Relaxed structures from a DFT study of these cases:
- the reaction O-H* + Ru(EtCp)2 → O-Ru(EtCp)* + EtCpH (Ru(EtCp)2 = bis(ethylcyclopentadienyl)ruthenium) at a full inhibitor layer of (dimethylamino)trimethylsilane (bound by SiMe3(NMe2) + H* → SiC3H9* + C2H7N; 2.0 per nm²), less one molecule per cell, on β-Si3N4(0001) with 6.0 OH and 6.0 NH per nm²
- bis(ethylcyclopentadienyl)ruthenium adsorbed on a full inhibitor layer of (dimethylamino)trimethylsilane (bound by SiMe3(NMe2) + H* → SiC3H9* + C2H7N; 2.0 per nm²), less one molecule per cell, on β-Si3N4(0001) with 6.0 OH and 6.0 NH per nm²
- the reaction O-[C3H9Si]* + Ru(EtCp)2 → O-Ru(EtCp)* + [C3H9Si]EtCp (Ru(EtCp)2 = bis(ethylcyclopentadienyl)ruthenium) at a full inhibitor layer of (dimethylamino)trimethylsilane (bound by SiMe3(NMe2) + H* → SiC3H9* + C2H7N; 2.0 per nm²), less one molecule per cell, on β-Si3N4(0001) with 6.0 OH and 6.0 NH per nm²
- the reaction O-[C3H9Si]* + Ru(EtCp)2 → O-Ru(EtCp)* + [C3H9Si]EtCp (Ru(EtCp)2 = bis(ethylcyclopentadienyl)ruthenium) at a full inhibitor layer of (dimethylamino)trimethylsilane (bound by SiMe3(NMe2) + H* → SiC3H9* + C2H7N; 2.0 per nm²) on β-Si3N4(0001) with 6.0 OH and 6.0 NH per nm²
- the reaction O-H* + Ru(EtCp)2 → O-Ru(EtCp)* + EtCpH (Ru(EtCp)2 = bis(ethylcyclopentadienyl)ruthenium) at a full inhibitor layer of (dimethylamino)trimethylsilane (bound by SiMe3(NMe2) + H* → SiC3H9* + C2H7N; 2.0 per nm²) on β-Si3N4(0001) with 6.0 OH and 6.0 NH per nm²
- bis(ethylcyclopentadienyl)ruthenium adsorbed on a full inhibitor layer of (dimethylamino)trimethylsilane (bound by SiMe3(NMe2) + H* → SiC3H9* + C2H7N; 2.0 per nm²) on β-Si3N4(0001) with 6.0 OH and 6.0 NH per nm²

They can include metastable forms and reference structures, such as a clean host or a free molecule. Learned potentials proposed many of the starting structures, and made any amorphous part.

A slab (C23H78N60O9RuSi48), relaxed in r2SCAN+rVV10 with the first 60 atoms held:
219
Lattice="13.1581 0 0 -6.5791 11.3953 0 0 0 30" pbc="T T F"
H 10.907 0.976 6
H 6.859 1.361 6
H 1.971 1.461 6
H 4.328 4.775 6
H 0.28 5.159 6
H 8.55 5.26 6
H -2.251 8.573 6
H 6.859 8.958 6
H 1.971 9.058 6
H 4.546 1.866 6.36
H -0.657 2.727 6.36
H 9.269 3.005 6.359
H -2.033 5.664 6.36
H 5.922 6.525 6.36
H 2.689 6.803 6.359
H 4.546 9.463 6.36
H -0.657 10.323 6.36
H -3.89 10.602 6.359
N 8.772 0 7.197
Si 10.487 0.212 7.197
Si 7.731 1.379 7.197
Si 1.52 2.207 7.197
N -0.203 2.392 7.197
N 4.609 2.426 7.197
N 8.752 2.779 7.197
N 2.193 3.798 7.197
Si 3.908 4.011 7.197
Si 1.152 5.177 7.197
Si 8.099 6.006 7.197
N -1.97 6.225 7.197
N 6.376 6.191 7.197
N 2.173 6.577 7.197
N -4.386 7.597 7.197
Si -2.672 7.809 7.197
Si 7.731 8.975 7.197
Si 1.52 9.804 7.197
N -0.203 9.989 7.197
N 4.609 10.023 7.197
N -4.406 10.375 7.197
N 4.386 0 8.649
N 10.985 1.02 8.649
N 1.97 1.372 8.649
N 6.783 1.406 8.649
Si 5.059 1.591 8.649
Si -1.152 2.42 8.649
Si 9.251 3.586 8.649
N -2.193 3.799 8.649
N 4.406 4.818 8.649
N 0.203 5.205 8.649
N 8.549 5.171 8.649
Si -1.52 5.389 8.649
Si 5.427 6.218 8.649
Si 2.672 7.384 8.649
N 4.386 7.597 8.649
N -2.173 8.617 8.649
N 1.97 8.969 8.649
N 6.782 9.003 8.649
Si 5.059 9.188 8.649
Si -1.152 10.017 8.649
Si -3.908 11.183 8.649
N 8.77 0.002 10.118
Si 10.49 0.2 10.1
Si 7.738 1.391 10.098
Si 1.508 2.21 10.094
N -0.219 2.394 10.098
N 4.616 2.41 10.103
N 8.762 2.791 10.096
N 2.191 3.8 10.12
Si 3.911 3.998 10.103
Si 1.159 5.189 10.099
Si 8.087 6.009 10.095
N -1.962 6.209 10.103
N 6.36 6.19 10.1
N 2.186 6.588 10.096
N -4.388 7.599 10.12
Si -2.668 7.796 10.101
Si 7.737 8.987 10.098
Si 1.509 9.806 10.094
N -0.218 9.987 10.097
N 4.617 10.008 10.104
N -4.394 10.385 10.094
N 1.976 1.381 11.532
N 6.796 1.425 11.548
N 8.556 5.186 11.538
N 1.979 8.98 11.535
N 10.979 1.004 11.552
Si 5.077 1.58 11.564
Si -1.16 2.403 11.562
Si 9.245 3.603 11.556
N 4.403 4.797 11.56
N 0.219 5.226 11.552
Si -1.501 5.383 11.569
Si 5.422 6.198 11.568
Si 2.672 7.399 11.555
N -2.175 8.596 11.555
N 6.798 9.025 11.552
Si 5.078 9.184 11.57
Si -1.155 9.994 11.564
Si -3.908 11.196 11.552
N 10.964 3.796 11.666
N 4.39 7.595 11.669
N -2.19 11.387 11.662
N -0.136 2.393 12.918
N 6.444 6.188 12.928
N -0.13 9.989 12.92
Si 10.48 0.24 13.022
Si 7.722 1.342 13.016
Si 1.542 2.207 12.997
N 4.575 2.436 12.983
N 8.742 2.729 12.955
Si 3.903 4.018 13.024
Si 1.15 5.137 13.017
Si 8.124 6.013 13.003
N -1.998 6.245 12.989
N 2.18 6.52 12.956
Si -2.672 7.827 13.023
Si 7.727 8.939 13.016
Si 1.549 9.81 12.999
N 4.583 10.054 12.99
N -4.402 10.321 12.955
N 2.201 3.785 13.15
N -4.374 7.592 13.156
N 2.202 11.39 13.154
H 4.076 1.809 13.615
H 9.509 2.668 13.62
H -2.491 5.619 13.626
H 2.954 6.446 13.613
H 4.085 9.429 13.627
H -3.625 10.244 13.608
H -0.59 2.689 13.771
H 5.986 6.483 13.78
H -0.581 10.308 13.768
H 1.854 0.403 14.17
H 6.003 1.961 14.185
H 8.409 4.242 14.245
H -0.563 5.765 14.186
H 1.882 8.018 14.2
H 6.006 9.57 14.175
O 10.944 1.147 14.285
O 2.054 1.349 14.296
O 6.753 1.356 14.333
O 4.375 4.881 14.313
O 0.189 5.164 14.34
O 8.649 5.181 14.315
O -2.19 8.718 14.29
O 2.078 8.967 14.302
O 6.758 8.968 14.333
Si 10.898 1.223 15.946
Si 4.29 4.844 15.978
Si -2.188 8.755 15.952
H -4.559 9.496 16.025
H 8.512 1.931 16.064
H -0.548 3.014 16.066
H 9.598 3.337 16.094
H 2.189 6.137 16.076
H 3.589 7.231 16.081
H 3.251 10.395 16.146
H -0.473 10.549 16.116
H 0.205 1.421 16.153
H 2.527 3.097 16.189
H 6.556 5.857 16.186
H -3.244 6.519 16.227
H 0.284 8.956 16.162
H -3.449 10.868 16.185
H 4.136 2.378 16.255
H -1.476 6.404 16.27
C 9.466 2.307 16.443
H 6.606 4.102 16.359
H 5.005 10.287 16.406
C -0.659 2.006 16.479
C 3.204 6.28 16.46
C -0.586 9.528 16.495
C -3.618 9.825 16.474
C 3.542 3.243 16.563
C 6.029 4.999 16.608
C -2.333 7.008 16.584
C 4.114 10.891 16.602
H 6.588 8.595 16.776
H 9.393 2.352 17.534
H 3.137 6.37 17.547
H -0.61 2.101 17.567
H -0.552 9.585 17.587
H -3.761 9.805 17.558
H 3.505 3.236 17.656
H 6.042 5.118 17.695
H -2.346 6.993 17.678
H 3.968 10.893 17.685
C 6.492 8.21 17.781
H 8.548 7.454 18.21
H 1.289 0.353 18.276
H 4.339 8.57 18.273
C 7.532 7.597 18.542
C 5.302 8.185 18.57
C -5.59 11.377 19.244
H 11.977 0.505 19.333
Ru 6.815 9.358 19.608
C 12.838 0.063 19.807
C 6.998 7.19 19.807
C 5.613 7.557 19.814
H -3.441 6.44 20.054
H -3.692 10.522 20.072
C -4.746 10.723 20.193
H 4.925 7.379 20.628
H 7.567 5.366 20.724
H 3.73 9.81 20.743
H 10.132 0.168 20.821
C 7.711 6.441 20.888
C 9.203 6.74 20.97
H -3.786 7.809 21.113
C 6.279 10.851 21.105
C -5.539 10.402 21.337
C 3.772 10.672 21.412
H -3.494 6.199 21.797
H 7.232 6.67 21.845
C 5.141 10.767 22.074
H -5.191 9.914 22.236
H 2.983 10.572 22.159
H 11.746 0.254 22.727
H 5.301 9.902 22.724

A slab (C23H78N60O9RuSi48), relaxed in r2SCAN+rVV10 with the first 60 atoms held:
219
Lattice="13.1581 0 0 -6.5791 11.3953 0 0 0 30" pbc="T T F"
H 10.907 0.976 6
H 6.859 1.361 6
H 1.971 1.461 6
H 4.328 4.775 6
H 0.28 5.159 6
H 8.55 5.26 6
H -2.251 8.573 6
H 6.859 8.958 6
H 1.971 9.058 6
H 4.546 1.866 6.36
H -0.657 2.727 6.36
H 9.269 3.005 6.359
H -2.033 5.664 6.36
H 5.922 6.525 6.36
H 2.689 6.803 6.359
H 4.546 9.463 6.36
H -0.657 10.323 6.36
H -3.89 10.602 6.359
N 8.772 0 7.197
Si 10.487 0.212 7.197
Si 7.731 1.379 7.197
Si 1.52 2.207 7.197
N -0.203 2.392 7.197
N 4.609 2.426 7.197
N 8.752 2.779 7.197
N 2.193 3.798 7.197
Si 3.908 4.011 7.197
Si 1.152 5.177 7.197
Si 8.099 6.006 7.197
N -1.97 6.225 7.197
N 6.376 6.191 7.197
N 2.173 6.577 7.197
N -4.386 7.597 7.197
Si -2.672 7.809 7.197
Si 7.731 8.975 7.197
Si 1.52 9.804 7.197
N -0.203 9.989 7.197
N 4.609 10.023 7.197
N -4.406 10.375 7.197
N 4.386 0 8.649
N 10.985 1.02 8.649
N 1.97 1.372 8.649
N 6.783 1.406 8.649
Si 5.059 1.591 8.649
Si -1.152 2.42 8.649
Si 9.251 3.586 8.649
N -2.193 3.799 8.649
N 4.406 4.818 8.649
N 0.203 5.205 8.649
N 8.549 5.171 8.649
Si -1.52 5.389 8.649
Si 5.427 6.218 8.649
Si 2.672 7.384 8.649
N 4.386 7.597 8.649
N -2.173 8.617 8.649
N 1.97 8.969 8.649
N 6.782 9.003 8.649
Si 5.059 9.188 8.649
Si -1.152 10.017 8.649
Si -3.908 11.183 8.649
N 8.77 0.002 10.119
Si 10.49 0.2 10.101
Si 7.738 1.391 10.098
Si 1.509 2.21 10.095
N -0.219 2.392 10.099
N 4.617 2.411 10.103
N 8.765 2.789 10.095
N 2.191 3.801 10.12
Si 3.911 3.998 10.102
Si 1.158 5.189 10.099
Si 8.088 6.008 10.094
N -1.961 6.21 10.104
N 6.361 6.19 10.098
N 2.185 6.588 10.096
N -4.388 7.599 10.119
Si -2.668 7.797 10.101
Si 7.738 8.988 10.098
Si 1.509 9.806 10.095
N -0.219 9.989 10.098
N 4.617 10.008 10.103
N -4.395 10.387 10.095
N 1.978 1.385 11.536
N 6.797 1.426 11.55
N 8.557 5.182 11.534
N 1.977 8.98 11.535
N 6.797 9.023 11.549
N 10.981 1.001 11.556
Si 5.077 1.583 11.567
Si -1.157 2.401 11.565
Si 9.25 3.601 11.554
N 4.404 4.797 11.556
N 0.22 5.226 11.553
Si -1.5 5.384 11.57
Si 5.423 6.197 11.564
Si 2.671 7.399 11.555
N -2.178 8.599 11.555
Si 5.077 9.179 11.566
Si -1.158 9.998 11.564
Si -3.911 11.199 11.554
N -2.19 3.796 11.667
N 4.389 7.591 11.665
N -2.192 11.391 11.665
N -0.133 2.393 12.922
N 6.449 6.192 12.92
N -0.136 9.987 12.921
Si 10.481 0.227 13.021
Si 7.724 1.34 13.016
Si 1.546 2.213 13.001
N 4.579 2.444 12.987
N 8.753 2.723 12.955
Si 3.908 4.028 13.026
Si 1.15 5.14 13.019
Si 8.127 6.01 12.998
N -1.996 6.25 12.99
N 2.177 6.523 12.957
Si -2.676 7.831 13.023
Si 7.724 8.937 13.015
Si 1.543 9.807 13
N 4.578 10.041 12.985
N -4.41 10.323 12.955
N 2.206 3.792 13.159
N -4.376 7.59 13.154
N 2.202 11.386 13.153
H 4.083 1.818 13.623
H 9.526 2.65 13.612
H -2.496 5.625 13.625
H 2.949 6.454 13.616
H 4.082 9.415 13.622
H -3.636 10.25 13.612
H -0.592 2.682 13.776
H 5.997 6.509 13.768
H -0.591 10.287 13.773
H 1.851 0.421 14.197
H 6.008 1.965 14.185
H 8.447 4.219 14.195
H -0.57 5.771 14.175
H 1.859 8.018 14.209
H 6.005 9.557 14.185
O 10.957 1.108 14.298
O 2.064 1.365 14.305
O 6.759 1.36 14.335
O 4.396 4.911 14.294
O 0.181 5.168 14.337
O 8.657 5.165 14.298
O -2.212 8.727 14.296
O 2.061 8.965 14.307
O 6.756 8.953 14.333
Si 10.89 1.11 15.961
H 8.577 2.009 15.994
Si 4.381 4.965 15.958
H 2.171 6.095 16.037
H 3.501 7.273 16.045
Si -2.289 8.767 15.958
H -0.356 2.684 16.124
H 9.77 3.317 16.147
H 6.411 6.399 16.146
H -4.633 9.598 16.051
H -0.478 10.45 16.14
H -3.476 10.945 16.1
H 2.941 2.956 16.218
H 6.837 4.69 16.236
H -3.564 6.663 16.212
H 3.048 10.371 16.165
H 0.186 1.014 16.291
H 4.656 2.536 16.328
H -1.827 6.349 16.251
H 0.185 8.821 16.256
H 4.791 10.101 16.322
C 9.532 2.291 16.447
C 3.173 6.3 16.425
C -3.666 9.923 16.445
C 6.089 5.428 16.534
C -0.66 9.45 16.547
C -0.613 1.711 16.555
C 3.908 3.286 16.605
C -2.607 7.042 16.579
C 3.973 10.782 16.577
H -0.069 4.875 16.858
H 9.386 2.3 17.529
H 3.078 6.388 17.511
H -3.752 9.968 17.534
H -0.615 1.838 17.641
H 6.102 5.495 17.626
H -0.653 9.545 17.636
H 3.848 3.299 17.697
H -2.619 7.003 17.672
H 3.883 10.78 17.667
C 0.35 5.048 17.837
H -0.152 7.191 18.242
H 1.294 3.081 18.334
C 1.083 4.102 18.616
H 9.776 4.637 18.621
C 0.318 6.275 18.564
H 10.923 2.295 19.298
C 10.326 4.438 19.529
Ru -0.679 4.731 19.731
C 1.51 4.734 19.828
C 1.03 6.084 19.788
C 10.938 3.198 19.887
H 0.343 1.567 20.31
H 12.044 0.609 20.573
H 3.418 4.156 20.556
C -2.583 5.368 20.583
H -2.916 6.394 20.618
H 1.176 6.83 20.553
C 2.371 4.113 20.884
H 2.124 3.05 20.96
C -0.319 1.161 21.078
C -1.587 3.349 21.163
C -1.817 4.698 21.587
H 0.245 0.448 21.68
C -0.885 2.281 21.943
H 2.608 5.805 22.225
C 2.249 4.775 22.25
H -0.083 2.741 22.528
H -1.474 5.13 22.515
H 1.207 4.795 22.575
H 11.573 1.855 22.672
H 2.836 4.24 22.998

A slab (C23H78N60O9RuSi48), relaxed in r2SCAN+rVV10 with the first 60 atoms held:
219
Lattice="13.1581 0 0 -6.5791 11.3953 0 0 0 30" pbc="T T F"
H 10.907 0.976 6
H 6.859 1.361 6
H 1.971 1.461 6
H 4.328 4.775 6
H 0.28 5.159 6
H 8.55 5.26 6
H -2.251 8.573 6
H 6.859 8.958 6
H 1.971 9.058 6
H 4.546 1.866 6.36
H -0.657 2.727 6.36
H 9.269 3.005 6.359
H -2.033 5.664 6.36
H 5.922 6.525 6.36
H 2.689 6.803 6.359
H 4.546 9.463 6.36
H -0.657 10.323 6.36
H -3.89 10.602 6.359
N 8.772 0 7.197
Si 10.487 0.212 7.197
Si 7.731 1.379 7.197
Si 1.52 2.207 7.197
N -0.203 2.392 7.197
N 4.609 2.426 7.197
N 8.752 2.779 7.197
N 2.193 3.798 7.197
Si 3.908 4.011 7.197
Si 1.152 5.177 7.197
Si 8.099 6.006 7.197
N -1.97 6.225 7.197
N 6.376 6.191 7.197
N 2.173 6.577 7.197
N -4.386 7.597 7.197
Si -2.672 7.809 7.197
Si 7.731 8.975 7.197
Si 1.52 9.804 7.197
N -0.203 9.989 7.197
N 4.609 10.023 7.197
N -4.406 10.375 7.197
N 4.386 0 8.649
N 10.985 1.02 8.649
N 1.97 1.372 8.649
N 6.783 1.406 8.649
Si 5.059 1.591 8.649
Si -1.152 2.42 8.649
Si 9.251 3.586 8.649
N -2.193 3.799 8.649
N 4.406 4.818 8.649
N 0.203 5.205 8.649
N 8.549 5.171 8.649
Si -1.52 5.389 8.649
Si 5.427 6.218 8.649
Si 2.672 7.384 8.649
N 4.386 7.597 8.649
N -2.173 8.617 8.649
N 1.97 8.969 8.649
N 6.782 9.003 8.649
Si 5.059 9.188 8.649
Si -1.152 10.017 8.649
Si -3.908 11.183 8.649
N 8.77 0.002 10.117
Si 10.491 0.2 10.102
Si 7.738 1.391 10.098
Si 1.507 2.209 10.096
N -0.22 2.392 10.099
N 4.616 2.41 10.103
N 8.764 2.791 10.097
N 2.19 3.799 10.118
Si 3.91 3.997 10.099
Si 1.159 5.189 10.098
Si 8.087 6.008 10.096
N -1.964 6.209 10.104
N 6.361 6.189 10.098
N 2.186 6.587 10.095
N 8.77 7.598 10.121
Si -2.668 7.797 10.101
Si 7.738 8.988 10.098
Si 1.508 9.807 10.094
N -0.218 9.989 10.098
N 4.618 10.008 10.104
N -4.394 10.387 10.096
N 1.971 1.382 11.54
N 6.799 1.429 11.549
N 8.552 5.182 11.541
N 1.978 8.98 11.534
N 10.981 1 11.558
Si 5.079 1.582 11.566
Si -1.16 2.401 11.565
Si 9.248 3.603 11.556
N 4.402 4.798 11.552
N 0.218 5.231 11.55
Si -1.502 5.384 11.569
Si 5.421 6.198 11.563
Si 2.673 7.401 11.552
N -2.177 8.597 11.555
N 6.801 9.025 11.551
Si 5.081 9.182 11.568
Si -1.157 9.996 11.565
Si -3.91 11.198 11.556
N -2.192 3.796 11.666
N 4.39 7.593 11.664
N -2.191 11.39 11.665
N -0.141 2.397 12.926
N 6.442 6.198 12.922
N -0.13 9.989 12.92
Si 10.483 0.228 13.025
Si 7.726 1.34 13.015
Si 1.538 2.214 13.002
N 4.577 2.445 12.984
N 8.753 2.728 12.962
Si 3.896 4.023 13.014
Si 1.149 5.145 13.014
Si 8.121 6.013 13.005
N -1.999 6.246 12.989
N 2.18 6.527 12.957
Si -2.673 7.829 13.025
Si 7.73 8.939 13.017
Si 1.548 9.809 12.999
N 4.584 10.043 12.99
N -4.405 10.325 12.959
N 2.197 3.792 13.14
N 2.204 11.388 13.144
N -4.373 7.59 13.159
H 4.086 1.817 13.621
H 9.54 2.638 13.602
H -2.488 5.62 13.631
H 2.968 6.435 13.596
H 4.087 9.415 13.623
H -3.633 10.253 13.618
H -0.589 2.749 13.763
H 5.99 6.548 13.757
H -0.583 10.296 13.771
H 1.851 0.435 14.224
H 6.021 1.975 14.194
H 8.44 4.21 14.172
H -0.567 5.77 14.189
H 1.888 8.013 14.171
H 6.013 9.56 14.187
O 10.939 1.114 14.303
O 2.055 1.382 14.319
O 6.761 1.356 14.332
O 4.354 4.909 14.286
O 0.189 5.171 14.335
O 8.622 5.159 14.315
O -2.192 8.727 14.287
O 2.077 8.962 14.3
O 6.761 8.952 14.333
H 5.537 7.22 15.765
H -1.025 3.419 15.949
H 10.379 3.639 15.931
Si 4.398 5.015 15.941
Si 10.952 1.219 15.962
H 6.75 4.262 16.042
H 3.798 7.428 16.013
Si -2.201 8.777 15.951
H -4.577 9.508 16.07
H -0.472 10.565 16.115
H -3.469 10.894 16.118
H 0.175 0.569 16.198
H -3.251 6.54 16.191
H 0.271 8.967 16.156
H 8.487 1.173 16.266
C 11.189 3.028 16.343
H 2.612 3.358 16.34
H 1.936 4.981 16.27
C 4.666 6.822 16.295
H 5.7 10.55 16.309
H 2.587 10.945 16.329
H 5.658 2.918 16.396
H -1.488 6.434 16.358
C -0.594 9.544 16.491
C -3.621 9.865 16.461
C 12.381 0.206 16.593
C 9.336 0.588 16.63
C 5.823 3.988 16.553
C 2.785 4.397 16.634
C -2.367 7.041 16.597
H 11.196 3.198 17.423
H 4.851 6.977 17.361
H 7.414 6.206 17.462
H -3.71 9.895 17.55
H 5.977 4.146 17.623
H 6.489 8.724 17.615
H -0.558 9.599 17.583
H 12.435 0.244 17.685
H 9.331 0.625 17.723
H 2.781 4.441 17.726
H -2.471 7.058 17.685
H 8.611 4.187 18.018
C 7.602 6.897 18.269
C 7.104 8.233 18.352
H 2.449 9.371 18.427
H 4.206 9.148 18.455
H 2.991 6.949 18.554
C 3.289 9.028 19.034
C 8.627 4.137 19.108
H -2.923 5.54 19.343
H 9.22 3.265 19.389
C 8.424 6.646 19.415
C 3.099 7.573 19.445
H 7.602 3.983 19.451
H 4.453 4.949 19.482
C 7.613 8.819 19.549
C 9.21 5.407 19.714
H 3.359 9.682 19.906
H 7.43 9.827 19.889
H 2.153 7.475 19.992
Ru 6.389 7.096 20.081
C 4.72 5.684 20.227
C 8.427 7.843 20.2
C 4.188 7.011 20.304
H 9.293 5.302 20.799
H -4.197 7.98 21.128
C 5.613 5.482 21.322
H 6.15 4.574 21.549
C 4.775 7.629 21.453
H 4.572 8.629 21.804
C 5.646 6.689 22.082
H 6.218 6.858 22.981

A slab (C9H60N60O9Si48), relaxed in r2SCAN+rVV10 with the first 60 atoms held:
186
Lattice="13.1581 0 0 -6.5791 11.3953 0 0 0 25" pbc="T T F"
H 10.907 0.976 6
H 6.859 1.361 6
H 1.971 1.461 6
H 4.328 4.775 6
H 0.28 5.159 6
H 8.55 5.26 6
H -2.251 8.573 6
H 6.859 8.958 6
H 1.971 9.058 6
H 4.546 1.866 6.36
H -0.657 2.727 6.36
H 9.269 3.005 6.359
H -2.033 5.664 6.36
H 5.922 6.525 6.36
H 2.689 6.803 6.359
H 4.546 9.463 6.36
H -0.657 10.323 6.36
H -3.89 10.602 6.359
N 8.772 0 7.197
Si 10.487 0.212 7.197
Si 7.731 1.379 7.197
Si 1.52 2.207 7.197
N -0.203 2.392 7.197
N 4.609 2.426 7.197
N 8.752 2.779 7.197
N 2.193 3.798 7.197
Si 3.908 4.011 7.197
Si 1.152 5.177 7.197
Si 8.099 6.006 7.197
N -1.97 6.225 7.197
N 6.376 6.191 7.197
N 2.173 6.577 7.197
N -4.386 7.597 7.197
Si -2.672 7.809 7.197
Si 7.731 8.975 7.197
Si 1.52 9.804 7.197
N -0.203 9.989 7.197
N 4.609 10.023 7.197
N -4.406 10.375 7.197
N 4.386 0 8.649
N 10.985 1.02 8.649
N 1.97 1.372 8.649
N 6.783 1.406 8.649
Si 5.059 1.591 8.649
Si -1.152 2.42 8.649
Si 9.251 3.586 8.649
N -2.193 3.799 8.649
N 4.406 4.818 8.649
N 0.203 5.205 8.649
N 8.549 5.171 8.649
Si -1.52 5.389 8.649
Si 5.427 6.218 8.649
Si 2.672 7.384 8.649
N 4.386 7.597 8.649
N -2.173 8.617 8.649
N 1.97 8.969 8.649
N 6.782 9.003 8.649
Si 5.059 9.188 8.649
Si -1.152 10.017 8.649
Si -3.908 11.183 8.649
N 8.77 0.002 10.117
Si 10.49 0.2 10.102
Si 7.738 1.391 10.098
Si 1.508 2.209 10.096
N -0.219 2.392 10.099
N 4.616 2.41 10.103
N 8.765 2.789 10.096
N 2.19 3.8 10.119
Si 3.911 3.998 10.101
Si 1.159 5.189 10.098
Si 8.087 6.008 10.095
N -1.963 6.209 10.104
N 6.36 6.189 10.098
N 2.187 6.587 10.095
N 8.77 7.598 10.12
Si -2.668 7.797 10.101
Si 7.739 8.988 10.097
Si 1.508 9.807 10.094
N -0.219 9.989 10.099
N 4.617 10.008 10.103
N -4.393 10.387 10.096
N 1.972 1.382 11.539
N 6.798 1.429 11.549
N 8.551 5.18 11.538
N 1.977 8.979 11.534
N 6.8 9.024 11.548
N 10.982 1 11.557
Si 5.079 1.584 11.568
Si -1.158 2.4 11.566
Si 9.249 3.601 11.555
N 4.404 4.798 11.556
N 0.219 5.229 11.551
Si -1.501 5.383 11.569
Si 5.422 6.198 11.564
Si 2.673 7.401 11.551
N -2.178 8.598 11.556
Si 5.08 9.181 11.567
Si -1.157 9.997 11.565
Si -3.91 11.198 11.556
N -2.191 3.795 11.666
N 4.39 7.593 11.663
N -2.191 11.391 11.666
N -0.138 2.398 12.926
N 6.442 6.196 12.924
N -0.134 9.986 12.922
Si 10.482 0.225 13.023
Si 7.727 1.338 13.014
Si 1.541 2.215 13.003
N 4.581 2.447 12.987
N 8.754 2.726 12.959
Si 3.902 4.026 13.023
Si 1.15 5.144 13.015
Si 8.122 6.011 13.002
N -1.998 6.245 12.989
N 2.181 6.527 12.957
Si -2.675 7.827 13.024
Si 7.728 8.937 13.013
Si 1.545 9.808 12.998
N 4.582 10.041 12.987
N -4.407 10.324 12.959
N 2.202 3.792 13.145
N 2.202 11.385 13.142
N -4.375 7.588 13.154
H 4.088 1.819 13.623
H 9.539 2.637 13.602
H -2.487 5.619 13.63
H 2.967 6.436 13.597
H 4.09 9.413 13.623
H -3.632 10.245 13.614
H -0.587 2.744 13.765
H 5.998 6.562 13.756
H -0.586 10.29 13.774
H 1.856 0.428 14.206
H 6.021 1.974 14.189
H 8.444 4.211 14.174
H -0.566 5.766 14.189
H 1.877 8.011 14.17
H 6.018 9.559 14.197
O 10.94 1.107 14.302
O 2.058 1.375 14.315
O 6.761 1.356 14.331
O 4.361 4.912 14.3
O 0.191 5.169 14.336
O 8.633 5.159 14.307
O -2.205 8.719 14.295
O 6.76 8.94 14.328
O 2.069 8.959 14.301
H 10.374 3.598 15.95
H 3.709 7.403 15.911
Si 10.95 1.18 15.963
H -1.031 3.38 15.996
Si 4.397 5.011 15.959
H 5.47 7.261 15.963
Si -2.227 8.726 15.96
H 6.805 4.486 16.104
H -4.634 9.349 16.116
H -0.554 10.558 16.143
H 0.166 0.507 16.153
H 8.484 1.106 16.239
H -3.232 6.467 16.153
H 0.235 8.982 16.17
H -3.594 10.782 16.165
H 5.838 3.025 16.35
H 2.718 3.236 16.345
H 1.944 4.815 16.283
H -1.469 6.385 16.302
C 4.537 6.831 16.342
H 5.685 10.5 16.343
H 2.598 10.886 16.322
C 11.178 2.984 16.37
C -0.645 9.532 16.513
C -3.69 9.744 16.5
C 12.38 0.164 16.585
C 9.334 0.533 16.616
C 5.896 4.094 16.568
C 2.828 4.283 16.643
C -2.354 6.971 16.566
H 4.518 7.006 17.421
H 11.166 3.143 17.452
H -0.605 9.58 17.604
H -3.759 9.769 17.591
H 12.465 0.237 17.672
H 9.315 0.58 17.709
H 6.004 4.199 17.651
H 2.827 4.323 17.736
H -2.441 6.946 17.656
